AuCd2AlSe4 (I-42m)

This crystal was modelled from AgCd2AlSe4 (I-42m; itself a constructed crystal) by replacing Ag by Au.

Structure relaxed by HSE06 in our DFT code. Relaxed separately: r2SCAN (our DFT code) and the machine-learned potential PET-MAD-S 1.6.

Computing times, on virtual CPUs of a shared AMD EPYC server
Method | k-points | One run
HSE06 (our DFT code) | 5×5×5 | 1.7 min on 4 CPUs
r2SCAN (our DFT code) | 5×5×5 | 76 s on 1 CPU
r2SCAN+D3(BJ) (GPAW) | 5×5×5 | not given
MN15 (VASP) | 3×3×3 | not given
PET-MAD-S 1.6 | n/a | under 1 s on 1 CPU
One run is the wall time to compute the 8-atom cell from scratch, at fixed geometry with those k-points, plus any analysis of its bands, orbitals and charges, which differs between methods. Semilocal runs correct the energies, forces and stresses of MN15 (VASP) for a coarse k-mesh, and a single run's time leaves them out.

The crystal is tetragonal (I-42m). Its primitive cell in JSON:
{"lattice_angstrom": [[-3.0099, 3.0099, 5.8651], [3.0099, -3.0099, 5.8651], [3.0099, 3.0099, -5.8651]], "species": ["Al", "Se", "Se", "Se", "Se", "Au", "Cd", "Cd"], "fractional": [[0.5, 0.5, 0.0], [0.1511, 0.6175, 0.0], [0.3825, 0.3825, 0.5336], [0.6175, 0.1511, 0.0], [0.8489, 0.8489, 0.4664], [0.0, 0.0, 0.0], [0.25, 0.75, 0.5], [0.75, 0.25, 0.5]]}

Property | Method and value
Band gap (eV) | HSE06 gives 1.20, r2SCAN gives 0.68
Formation energy (eV/atom) | HSE06 gives −0.684, r2SCAN gives −0.667, PET-MAD-S 1.6 gives −0.669
Volume per atom (Å³) | HSE06 gives 26.57, r2SCAN gives 26.46, PET-MAD-S 1.6 gives 26.44
Harmonic-mean electron mass (m_e) | r2SCAN gives 0.092

In HSE06 the gap is direct. MN15 typically makes a semiconductor's gap 1.1 eV too wide. The hybrid MN15 in the program VASP disagrees on the band gap, giving 2.55 eV. All-electron LDA (VWN) in the program FLEUR disagrees on the band gap, giving 0.02 eV.

At 0 K, HSE06 finds no imaginary vibration at the zone centre, though r2SCAN finds a vibration that is very soft or unstable.